Relaxed surfaces of HfTi3N4 (Cmmm)

Miller indices refer to the conventional cell with roughly a = 6.1 Å, b = 8.6 Å, c = 3.0 Å. A slab's termination, or an adsorbate's site, needn't be the most stable one. Unless it was free, the lattice is the bulk crystal's, which may come from another functional.

A (010) slab with S added as an adsorbate (Hf4N16STi12), relaxed in r2SCAN with the first 16 atoms held:
33
Lattice="-6.1204 0 0 -3.0602 -6.0981 0 0 0 21.5051" pbc="T T F"
N -6.12 -3.049 6.24
N -3.06 -3.049 6.24
N -3.06 0 6.25
N 0 0 6.25
Ti -7.65 -4.619 6.398
Ti -4.59 -4.619 6.398
Ti -4.59 -1.479 6.398
Ti -1.53 -1.479 6.398
N -7.65 -4.617 8.44
N -4.59 -4.617 8.44
Hf -6.12 -3.049 8.44
Hf -3.06 -3.049 8.44
N -4.59 -1.481 8.44
N -1.53 -1.481 8.44
Ti -3.06 0 8.44
Ti 0 0 8.44
Ti -7.65 -4.666 10.557
Ti -4.59 -4.64 10.586
N -6.12 -3.049 10.623
N -3.06 -3.049 10.623
Ti -1.53 -1.458 10.586
Ti -4.59 -1.432 10.557
N -3.051 0 10.674
N -0.009 0 10.674
N -7.65 -4.462 12.572
Ti -6.12 -3.049 12.558
Ti -3.06 -3.049 12.558
N -4.59 -1.636 12.572
N -4.59 -4.544 12.807
N -1.53 -1.555 12.807
Hf -6.079 0 13.002
Hf -3.102 0 13.002
S -4.591 -0.002 15.015

A (010) slab with S added as an adsorbate (Hf4N16STi12), relaxed in r2SCAN with the first 16 atoms held:
33
Lattice="-6.1204 0 0 -3.0602 -6.0981 0 0 0 21.5051" pbc="T T F"
N -6.12 -3.049 6.24
N -3.06 -3.049 6.24
N -3.06 0 6.25
N 0 0 6.25
Ti -7.65 -4.619 6.398
Ti -4.59 -4.619 6.398
Ti -4.59 -1.479 6.398
Ti -1.53 -1.479 6.398
N -7.65 -4.617 8.44
N -4.59 -4.617 8.44
Hf -6.12 -3.049 8.44
Hf -3.06 -3.049 8.44
N -4.59 -1.481 8.44
N -1.53 -1.481 8.44
Ti -3.06 0 8.44
Ti 0 0 8.44
Ti -7.713 -4.642 10.562
Ti -4.528 -4.642 10.562
N -6.12 -3.064 10.642
N -3.06 -3.034 10.642
Ti -4.653 -1.456 10.562
Ti -1.467 -1.456 10.562
N -3.06 0 10.648
N 0 0 10.61
Ti -3.06 -3.07 12.577
Ti -6.12 -3.028 12.577
N -7.645 -4.519 12.699
N -4.595 -4.519 12.699
N -4.585 -1.579 12.699
N -1.535 -1.579 12.699
Hf -3.06 0 12.741
Hf 0 0 13.209
S 0 0 15.46
